Relaxed crystal structures

YbCoO3 (Pnma), relaxed in r2SCAN:
{"group": "Pnma", "cell": {"a": 5.413, "b": 7.288, "c": 5.084}, "sites": [["Yb", "4c", 0.0757, 0.25, 0.4777], ["Co", "4a", 0, 0, 0], ["O", "4c", 0.4685, 0.25, 0.6057], ["O", "8d", 0.1986, 0.5527, 0.6915]]}

GdNiO3 (Pnma), relaxed in r2SCAN:
{"group": "Pnma", "cell": {"a": 5.466, "b": 7.481, "c": 5.248}, "sites": [["Gd", "4c", 0.0627, 0.25, 0.485], ["Ni", "4a", 0, 0, 0], ["O", "4c", 0.4792, 0.25, 0.5882], ["O", "8d", 0.2029, 0.5458, 0.7022]]}

CaMnO3 (Pnma), relaxed in r2SCAN:
{"group": "Pnma", "cell": {"a": 5.268, "b": 7.42, "c": 5.24}, "sites": [["Ca", "4c", 0.037, 0.25, 0.4932], ["Mn", "4a", 0, 0, 0], ["O", "4c", 0.4891, 0.25, 0.5677], ["O", "8d", 0.2129, 0.5351, 0.7121]]}
